Relaxed structures from a DFT study of Re on Ti's site in TiSi2 (Fddd)

They can include metastable forms and reference structures, such as a clean host or a free molecule. Learned potentials proposed many of the starting structures, and made any amorphous part.

A periodic cell (ReSi64Ti31), relaxed in PBEsol:
96
Lattice="0 8.1787 -8.4994 0 -8.1787 -8.4994 -9.5211 8.1787 0" pbc="T T T"
Si -1.191 -0.694 -14.876
Ti -1.191 2.047 -14.876
Si -3.576 3.389 -14.872
Si -5.95 4.806 -14.875
Ti -8.339 6.126 -14.879
Si -8.327 8.883 -14.873
Si -2.388 1.34 -12.753
Ti -7.152 4.083 -12.758
Si -4.767 5.431 -12.755
Si -7.137 6.84 -12.755
Si -9.515 10.932 -12.753
Si -0.004 -2.757 -12.744
Si -2.383 -1.335 -12.747
Ti -0.003 -0.005 -12.747
Si -4.761 2.755 -12.747
Ti -2.379 4.098 -12.747
Si -7.142 9.517 -12.748
Si -1.199 -4.795 -10.625
Ti -1.194 -2.043 -10.626
Si -3.573 -0.709 -10.63
Si -5.952 0.708 -10.626
Si -1.2 0.71 -10.627
Ti -8.338 2.044 -10.633
Ti -3.565 2.044 -10.619
Si -5.952 3.388 -10.626
Si -1.183 3.383 -10.626
Si -8.328 4.803 -10.627
Si -3.575 4.803 -10.625
Ti -5.952 6.136 -10.626
Ti -1.188 6.136 -10.626
Si -8.328 7.469 -10.625
Si -3.575 7.469 -10.627
Si -5.952 8.884 -10.626
Ti -8.338 10.228 -10.619
Si -8.331 12.98 -10.63
Si -2.388 -5.425 -8.498
Ti -0.003 -4.081 -8.505
Si -2.383 -2.751 -8.504
Si -4.759 -1.338 -8.505
Si -0.004 -1.328 -8.508
Ti -7.137 0.004 -8.5
Ti -2.379 0.002 -8.501
Si -9.516 1.34 -8.499
Si -4.763 1.344 -8.507
Si -7.142 2.755 -8.505
Si -2.391 2.791 -8.484
Ti -4.752 4.083 -8.494
Ti -0.003 4.09 -8.501
Si -7.136 5.431 -8.497
Si -2.378 5.421 -8.508
Si -4.767 6.84 -8.497
Si 0 6.844 -8.505
Ti -7.152 8.188 -8.494
Ti -2.379 8.174 -8.505
Si -9.512 9.48 -8.484
Si -4.761 9.517 -8.505
Si -7.141 10.927 -8.506
Ti -4.767 12.267 -8.5
Si -7.145 13.609 -8.505
Si -1.191 -3.392 -6.376
Ti -3.565 -2.033 -6.38
Si -5.954 -0.713 -6.376
Si -1.191 -0.697 -6.376
Si -3.587 0.701 -6.391
Ti -5.945 2.046 -6.376
Re -1.191 2.046 -6.376
Si -8.327 3.389 -6.379
Si -3.587 3.392 -6.362
Si -5.954 4.806 -6.377
Si -1.191 4.789 -6.376
Ti -8.338 6.146 -6.372
Ti -3.565 6.126 -6.372
Si -5.95 7.466 -6.377
Si -8.317 8.88 -6.362
Si -3.576 8.883 -6.379
Ti -5.958 10.225 -6.376
Si -8.317 11.57 -6.391
Ti -4.752 0.01 -4.258
Ti -0.003 0.003 -4.251
Si -2.392 1.301 -4.269
Ti -7.136 4.089 -4.252
Ti -2.379 4.09 -4.251
Ti -4.767 8.183 -4.252
Si -9.513 10.97 -4.269
Si 0.001 -2.751 -4.248
Si -2.379 -1.329 -4.244
Si -4.763 2.749 -4.246
Si -4.759 5.431 -4.247
Si -7.145 6.841 -4.247
Si -7.141 9.523 -4.246
Si -1.183 0.71 -2.126
Ti -3.565 2.05 -2.133
Si -5.952 3.385 -2.126
Si -3.573 4.802 -2.122
Ti -5.952 6.136 -2.126
Si -8.331 7.47 -2.122
